Relaxed surfaces of Cu3Al2Se4Br (I-4m2)

Miller indices refer to the conventional cell with roughly a = 4.0 Å, c = 27.8 Å. A slab's termination, or an adsorbate's site, needn't be the most stable one. Unless it was free, the lattice is the bulk crystal's, which may come from another functional.

A (1 1 10) slab (12 Al, 6 Br, 18 Cu and 24 Se atoms), relaxed in r2SCAN+rVV10 with the first 20 atoms held:
60
Lattice="5.4857 0 0 0 19.6696 0 0 0 24.1123" pbc="T T F"
Se 2.743 14.338 11.043
Cu 1.371 16.263 11.002
Cu 1.371 0.673 11.144
Se 2.743 2.599 11.103
Al 1.371 4.553 11.091
Se 2.743 6.507 11.079
Cu 1.371 8.468 11.073
Se 2.743 10.429 11.067
Al 1.371 12.383 11.055
Br 2.743 18.303 11.073
Se 0 4.595 13.045
Cu 4.114 6.556 13.039
Se 0 8.517 13.033
Al 4.114 10.471 13.021
Se 0 12.425 13.009
Cu 4.114 14.351 12.969
Br 0 16.391 13.039
Se 0 0.686 13.07
Al 4.114 2.641 13.058
Cu 4.114 18.43 13.11
Se 2.616 18.234 6.637
Se 2.73 10.421 6.714
Br 2.688 2.445 6.983
Se 2.95 6.571 7.078
Se 2.842 14.369 7.091
Cu 1.828 12.319 7.703
Cu 1.728 0.32 7.808
Cu 1.977 4.574 7.776
Al 1.89 8.585 7.802
Al 1.833 16.409 7.795
Cu 3.671 18.156 8.729
Cu 3.757 10.368 8.852
Cu 3.905 2.701 9.037
Se 0.04 4.458 9.103
Al 4.182 6.44 9.107
Se 5.435 12.262 9.109
Al 4.153 14.283 9.064
Br 5.295 0.541 9.173
Se 5.415 8.524 9.155
Se 5.355 16.387 9.156
Br 2.553 14.483 14.939
Al 1.411 0.741 15.048
Se 2.693 2.762 15.004
Se 2.672 6.5 14.958
Al 1.439 8.585 15.005
Se 2.783 10.566 15.009
Se 2.612 18.307 14.956
Cu 1.163 12.323 15.075
Cu 1.015 4.656 15.261
Cu 0.928 16.538 15.383
Al 4.633 6.44 16.31
Cu 4.72 10.45 16.337
Cu 4.471 14.704 16.304
Al 4.576 18.285 16.317
Cu 4.571 2.705 16.409
Se 0.1 0.655 17.021
Se 0.208 8.454 17.034
Br 5.431 12.579 17.129
Se 5.473 4.603 17.398
Se 5.358 16.459 17.475

A (001) slab (8 Al, 4 Br, 12 Cu and 16 Se atoms), relaxed in r2SCAN+rVV10 with the first 22 atoms held:
40
Lattice="5.4857 0 0 0 5.4857 0 0 0 42.3403" pbc="T T F"
Se 2.743 0 14.01
Se 0 2.743 14.01
Al 4.114 1.371 15.402
Al 1.371 4.114 15.402
Se 0 0 16.795
Se 2.743 2.743 16.795
Cu 1.371 1.371 18.147
Cu 4.114 4.114 18.147
Br 2.743 0 19.659
Br 0 2.743 19.659
Cu 4.114 1.371 21.17
Cu 1.371 4.114 21.17
Se 0 0 22.522
Se 2.743 2.743 22.522
Al 1.371 1.371 23.915
Al 4.114 4.114 23.915
Se 2.743 0 25.307
Se 0 2.743 25.307
Cu 4.114 1.371 26.709
Cu 1.371 4.114 26.709
Se 0 0 28.11
Se 2.743 2.743 28.11
Cu 1.371 1.371 8.171
Se 5.293 2.935 8.31
Se 2.935 5.293 8.31
Al 4.114 1.371 9.761
Al 1.371 4.114 9.761
Se 0.013 0.013 11.208
Se 2.729 2.729 11.208
Cu 1.371 1.371 12.62
Cu 4.114 4.114 12.592
Al 1.371 1.371 29.537
Al 4.114 4.114 29.531
Se 5.48 2.749 30.963
Se 2.749 5.48 30.963
Cu 4.114 1.371 32.37
Cu 1.371 4.114 32.37
Cu 4.114 4.114 33.457
Br 0.187 0.187 33.906
Br 2.556 2.556 33.906
